Relaxed structures: Im-3m Na(110) on R-3m Bi4Se3(0001)

6 cells of Na(110) on 5 of Bi4Se3(0001), with [1-1-1] along [10-10]; the film is strained by +4.3% and +2.2% in the plane and −2.5% along its normal. The learned potential PET-MAD placed the film on the substrate, for up to three pairs of terminations. DFT then relaxed up to 6 Å on each side of the interface, with the rest of the substrate held and the rest of the film rigid, and the same atoms of each slab alone.

The interface (Bi20Na24Se15), relaxed in r2SCAN+rVV10:
59
Lattice="0 7.4042 0 -10.687 -3.7021 0 0 0 35.84" pbc="T T F"
Bi -8.549 -2.468 7.062
Bi -6.412 1.234 7.062
Bi -2.137 1.234 7.062
Bi -4.274 4.936 7.062
Bi 0.001 4.936 7.062
Bi -10.685 -3.702 8.81
Bi -8.548 0 8.81
Bi -4.273 0 8.81
Bi -6.411 3.702 8.81
Bi -2.136 3.702 8.81
Se -10.686 -1.233 11.406
Se -6.411 -1.233 11.406
Se -8.548 2.469 11.406
Se -4.273 2.469 11.406
Se -2.136 6.171 11.406
Bi -8.55 -2.468 12.907
Bi -6.412 1.234 12.907
Bi -2.137 1.234 12.907
Bi -4.275 4.936 12.907
Bi 0 4.936 12.907
Se -2.123 3.74 14.824
Se -8.555 0.048 14.887
Se -4.279 -0.043 14.89
Se -10.678 3.659 14.884
Se -6.391 3.741 14.874
Bi -10.685 -1.256 16.471
Bi -4.242 2.459 16.469
Bi -6.433 -1.216 16.573
Bi -8.524 2.483 16.564
Bi -2.135 6.152 16.574
Se -10.575 1.17 18.117
Se -4.342 4.872 18.14
Se -6.21 1.289 18.224
Se -8.734 -2.379 18.309
Se -2.131 1.174 18.295
Na -4.189 -0.314 19.901
Na -8.088 0.118 19.915
Na -6.767 3.755 19.859
Na -0.097 7.028 19.891
Na -0.388 2.817 20.061
Na -3.621 2.99 20.185
Na -2.025 0.692 22.984
Na -5.648 1.546 22.971
Na -9.103 2.596 22.998
Na -1.87 4.431 23.012
Na -5.475 5.273 23.006
Na -9.063 -1.161 23.095
Na -3.765 -0.839 25.916
Na -7.327 0.395 25.916
Na -0.203 1.629 25.916
Na -3.765 2.863 25.916
Na -7.327 4.097 25.916
Na -0.203 5.331 25.916
Na -9.108 -0.835 28.796
Na -1.983 0.399 28.796
Na -5.546 1.633 28.796
Na -9.108 2.867 28.796
Na -1.983 4.101 28.796
Na -5.546 5.335 28.796

The strained slab of Im-3m Na(110) alone (Na24), relaxed in r2SCAN+rVV10:
24
Lattice="0 7.4042 0 -10.687 -3.7021 0 0 0 22.4" pbc="T T F"
Na -3.773 -0.818 6.901
Na -7.35 0.393 6.904
Na -0.211 1.637 6.907
Na -3.769 2.879 6.9
Na -7.338 4.095 6.903
Na -0.201 5.345 6.928
Na -9.13 -0.828 9.733
Na -1.993 0.41 9.729
Na -5.566 1.653 9.726
Na -9.119 2.878 9.733
Na -2.006 4.119 9.739
Na -5.568 5.355 9.729
Na -3.776 -0.824 12.62
Na -7.338 0.41 12.62
Na -0.213 1.644 12.62
Na -3.776 2.878 12.62
Na -7.338 4.112 12.62
Na -0.213 5.346 12.62
Na -9.119 -0.82 15.5
Na -1.994 0.414 15.5
Na -5.557 1.648 15.5
Na -9.119 2.882 15.5
Na -1.994 4.116 15.5
Na -5.557 5.35 15.5

The interface (Bi20Na24Se15), relaxed in r2SCAN+rVV10:
59
Lattice="0 7.4042 0 -10.687 -3.7021 0 0 0 35.84" pbc="T T F"
Se -10.685 -3.698 6.901
Se -8.548 0.004 6.901
Se -4.273 0.004 6.901
Se -6.411 3.707 6.901
Se -2.136 3.706 6.901
Bi -10.684 -1.229 8.364
Bi -6.409 -1.229 8.364
Bi -8.547 2.473 8.364
Bi -4.272 2.473 8.364
Bi -2.134 6.175 8.364
Se -8.547 -2.465 10.26
Se -10.685 1.237 10.26
Se -6.41 1.237 10.26
Se -2.135 1.237 10.26
Se -4.272 4.939 10.26
Bi -8.55 0 12.082
Bi -4.275 0 12.082
Bi 0 0 12.082
Bi -6.412 3.702 12.082
Bi -2.137 3.702 12.082
Se -10.657 -1.24 13.622
Se -6.375 -1.248 13.623
Se -8.54 2.456 13.625
Se -4.253 2.469 13.622
Se -2.117 6.177 13.623
Bi -8.495 -2.512 15.995
Bi -6.435 1.217 15.989
Bi -0.032 4.915 15.998
Bi -2.135 1.279 16.075
Bi -4.236 4.949 16.068
Bi -8.591 -0.033 17.709
Bi -10.644 3.692 17.72
Bi -4.31 0.061 17.763
Bi -6.358 3.658 17.755
Bi -2.117 3.748 17.857
Na -8.171 -2.6 20.084
Na -4.196 2.619 20.232
Na -0.015 5.119 20.165
Na -7.06 0.946 20.297
Na -0.935 1.598 20.335
Na -3.652 6.064 20.51
Na -9.224 -0.871 23.112
Na -9.077 2.772 23.125
Na -2.122 3.822 23.146
Na -5.792 4.886 23.08
Na -1.946 0.076 23.284
Na -5.458 1.166 23.322
Na -3.818 -1.108 26.106
Na -7.38 0.126 26.106
Na -0.256 1.36 26.106
Na -3.818 2.594 26.106
Na -7.38 3.828 26.106
Na -0.256 5.062 26.106
Na -9.161 -1.104 28.987
Na -2.037 0.13 28.987
Na -5.599 1.364 28.987
Na -9.161 2.598 28.987
Na -2.037 3.833 28.987
Na -5.599 5.066 28.987
